Relaxed surfaces of Rh6Sn5B2 (P-62m)

Miller indices refer to the conventional cell with roughly a = 6.5 Å, c = 5.6 Å. A slab's termination, or an adsorbate's site, needn't be the most stable one. Unless it was free, the lattice is the bulk crystal's, which may come from another functional.

A (10-10) slab (4 B, 12 Rh and 10 Sn atoms), relaxed in RPBE:
26
Lattice="5.6481 0 0 0 6.7129 0 0 0 24.857" pbc="T T F"
Sn 0 2.222 7.014
Sn 2.824 6.587 7.818
Rh 1.467 4.214 8.189
Rh 4.181 4.214 8.189
Sn 0 6.078 9.391
Rh 1.438 1.665 9.518
Rh 4.21 1.665 9.518
B 0 3.339 9.497
B 2.824 3.352 9.552
Rh 1.422 4.179 11.02
Rh 4.226 4.179 11.02
Sn 2.824 6.688 11.481
Sn 0 1.966 11.848
Sn 0 5.322 13.009
Sn 2.824 3.331 13.376
Rh 1.422 0.822 13.837
Rh 4.226 0.822 13.837
Rh 1.438 5.021 15.339
Rh 4.21 5.021 15.339
B 2.824 6.708 15.305
B 0 6.695 15.36
Sn 0 2.722 15.466
Rh 1.467 0.857 16.668
Rh 4.181 0.857 16.668
Sn 2.824 3.231 17.039
Sn 0 5.578 17.843

A (10-10) slab with H added as an adsorbate (8 B, 1 H, 24 Rh and 20 Sn atoms), relaxed in RPBE with the first 26 atoms held:
53
Lattice="5.6481 6.7129 0 -5.6481 6.7129 0 0 0 24.857" pbc="T T F"
Sn 0 2.222 5.764
Sn 0 8.935 5.764
Sn -2.824 6.587 6.568
Sn 2.824 6.587 6.568
Rh -1.467 4.214 6.939
Rh 1.467 4.214 6.939
Rh -1.467 10.927 6.939
Rh 1.467 10.927 6.939
Sn 0 6.078 8.141
Sn 0 12.791 8.141
B 0 3.339 8.247
B 0 10.052 8.247
Rh -4.21 8.378 8.268
Rh -1.438 8.378 8.268
Rh 1.438 8.378 8.268
Rh 4.21 8.378 8.268
B -2.824 10.065 8.302
B 2.824 10.065 8.302
Rh -1.422 4.179 9.77
Rh 1.422 4.179 9.77
Rh -1.422 10.892 9.77
Rh 1.422 10.892 9.77
Sn -2.824 6.688 10.231
Sn 2.824 6.688 10.231
Sn 0 1.966 10.598
Sn 0 8.679 10.598
Sn 0 5.323 11.756
Sn 0 12.036 11.756
Sn -2.824 10.042 12.108
Sn 2.824 10.041 12.118
Rh -4.226 7.535 12.608
Rh -1.422 7.535 12.608
Rh 1.426 7.527 12.577
Rh 4.222 7.527 12.577
B -2.824 6.707 14.05
B 2.824 6.701 14.044
Rh -4.21 5.011 14.086
Rh -1.438 5.011 14.086
Rh 1.436 5.012 14.084
Rh 4.212 5.012 14.084
B -0.006 6.685 14.116
B 0.006 13.398 14.116
Sn -0.011 2.701 14.206
Sn 0.011 9.414 14.206
Rh 1.46 7.545 15.421
Rh 4.188 7.545 15.421
Rh -4.168 7.539 15.484
Rh -1.48 7.539 15.484
Sn -2.824 9.933 15.686
Sn 2.824 9.915 15.801
H -2.824 7.001 16.523
Sn 0.01 5.537 16.613
Sn -0.01 12.25 16.613

A (10-10) slab with H added as an adsorbate (8 B, 1 H, 24 Rh and 20 Sn atoms), relaxed in RPBE with the first 26 atoms held:
53
Lattice="5.6481 6.7129 0 -5.6481 6.7129 0 0 0 24.857" pbc="T T F"
Sn 0 2.222 5.764
Sn 0 8.935 5.764
Sn -2.824 6.587 6.568
Sn 2.824 6.587 6.568
Rh -1.467 4.214 6.939
Rh 1.467 4.214 6.939
Rh -1.467 10.927 6.939
Rh 1.467 10.927 6.939
Sn 0 6.078 8.141
Sn 0 12.791 8.141
B 0 3.339 8.247
B 0 10.052 8.247
Rh -4.21 8.378 8.268
Rh -1.438 8.378 8.268
Rh 1.438 8.378 8.268
Rh 4.21 8.378 8.268
B -2.824 10.065 8.302
B 2.824 10.065 8.302
Rh -1.422 4.179 9.77
Rh 1.422 4.179 9.77
Rh -1.422 10.892 9.77
Rh 1.422 10.892 9.77
Sn -2.824 6.688 10.231
Sn 2.824 6.688 10.231
Sn 0 1.966 10.598
Sn 0 8.679 10.598
Sn 0.004 5.323 11.765
Sn 0.001 12.038 11.754
Sn -2.82 10.049 12.126
Sn 2.815 10.052 12.118
Rh -4.235 7.529 12.606
Rh -1.428 7.535 12.584
Rh 1.411 7.531 12.601
Rh 4.207 7.54 12.576
B -2.816 6.711 14.048
Rh -4.214 5.037 14.095
Rh -1.443 5.026 14.099
Rh 1.433 5.019 14.125
Rh 4.204 5.022 14.063
B -0.011 6.702 14.126
B 2.814 6.711 14.064
B 5.614 6.692 14.098
Sn -0.019 2.719 14.172
Sn -0.001 9.437 14.215
Rh -4.258 7.579 15.441
Rh -1.489 7.58 15.425
Rh 1.458 7.572 15.434
Rh 4.171 7.56 15.422
Sn -2.808 9.935 15.77
Sn 2.801 9.949 15.775
Sn -0.026 5.598 16.604
Sn 0.012 12.252 16.62
H -4.59 7.96 16.984

A (10-10) slab with CH3 added as an adsorbate (8 B, 1 C, 3 H, 24 Rh and 20 Sn atoms), relaxed in RPBE with the first 26 atoms held:
56
Lattice="5.6481 6.7129 0 -5.6481 6.7129 0 0 0 24.857" pbc="T T F"
Sn 0 2.222 5.764
Sn 0 8.935 5.764
Sn -2.824 6.587 6.568
Sn 2.824 6.587 6.568
Rh -1.467 4.214 6.939
Rh 1.467 4.214 6.939
Rh -1.467 10.927 6.939
Rh 1.467 10.927 6.939
Sn 0 6.078 8.141
Sn 0 12.791 8.141
B 0 3.339 8.247
B 0 10.052 8.247
Rh -4.21 8.378 8.268
Rh -1.438 8.378 8.268
Rh 1.438 8.378 8.268
Rh 4.21 8.378 8.268
B -2.824 10.065 8.302
B 2.824 10.065 8.302
Rh -1.422 4.179 9.77
Rh 1.422 4.179 9.77
Rh -1.422 10.892 9.77
Rh 1.422 10.892 9.77
Sn -2.824 6.688 10.231
Sn 2.824 6.688 10.231
Sn 0 1.966 10.598
Sn 0 8.679 10.598
Sn 0.027 5.315 11.762
Sn -0.026 12.032 11.759
Sn 2.825 10.046 12.12
Sn -2.824 10.051 12.136
Rh -4.232 7.53 12.553
Rh -1.417 7.527 12.551
Rh 1.426 7.531 12.596
Rh 4.222 7.534 12.598
B -2.824 6.718 14.018
Rh -4.206 5.031 14.05
Rh -1.441 5.031 14.055
Rh 4.21 5.015 14.149
B 0.014 6.699 14.09
B 2.824 6.7 14.08
B 5.634 6.7 14.09
Sn 0.011 2.734 14.244
Rh 1.439 5.015 14.155
Sn -0.01 9.448 14.238
Rh -4.167 7.578 15.39
Rh -1.481 7.584 15.386
Rh 1.459 7.582 15.425
Rh 4.189 7.579 15.426
Sn 2.824 9.955 15.771
Sn -2.824 9.957 15.967
Sn -0.074 5.623 16.555
Sn 0.072 12.329 16.552
C 2.823 3.78 18.131
H 2.831 4.862 18.303
H 1.924 3.333 18.572
H -1.935 10.031 18.577

A (10-10) slab with CH3 added as an adsorbate (8 B, 1 C, 3 H, 24 Rh and 20 Sn atoms), relaxed in RPBE with the first 26 atoms held:
56
Lattice="5.6481 6.7129 0 -5.6481 6.7129 0 0 0 24.857" pbc="T T F"
Sn 0 2.222 5.764
Sn 0 8.935 5.764
Sn -2.824 6.587 6.568
Sn 2.824 6.587 6.568
Rh -1.467 4.214 6.939
Rh 1.467 4.214 6.939
Rh -1.467 10.927 6.939
Rh 1.467 10.927 6.939
Sn 0 6.078 8.141
Sn 0 12.791 8.141
B 0 3.339 8.247
B 0 10.052 8.247
Rh -4.21 8.378 8.268
Rh -1.438 8.378 8.268
Rh 1.438 8.378 8.268
Rh 4.21 8.378 8.268
B -2.824 10.065 8.302
B 2.824 10.065 8.302
Rh -1.422 4.179 9.77
Rh 1.422 4.179 9.77
Rh -1.422 10.892 9.77
Rh 1.422 10.892 9.77
Sn -2.824 6.688 10.231
Sn 2.824 6.688 10.231
Sn 0 1.966 10.598
Sn 0 8.679 10.598
Sn -0.014 5.345 11.737
Sn 0.008 12.029 11.769
Sn -2.819 10.044 12.112
Sn 2.827 10.048 12.12
Rh -4.206 7.53 12.586
Rh -1.406 7.54 12.649
Rh 4.243 7.523 12.589
Rh 1.44 7.553 12.573
Rh 1.443 5.031 14.01
B 2.839 6.71 14.046
Rh -4.194 5.031 14.115
Rh -1.429 5.031 14.084
Rh 4.221 5.018 14.118
B -5.623 6.699 14.12
B -2.806 6.731 14.098
B 0.02 6.708 14.126
Sn -0.006 2.715 14.166
Sn 0.008 9.422 14.212
Rh 1.491 7.538 15.422
Rh -4.159 7.596 15.429
Rh 4.197 7.572 15.418
Rh -1.383 7.552 15.536
Sn -2.888 9.967 15.713
Sn 2.854 9.94 15.774
Sn 0.059 5.394 16.534
Sn 0.025 12.321 16.6
C -1.206 8.03 17.669
H -1.105 9.114 17.829
H -2.145 7.689 18.126
H -0.365 7.562 18.2
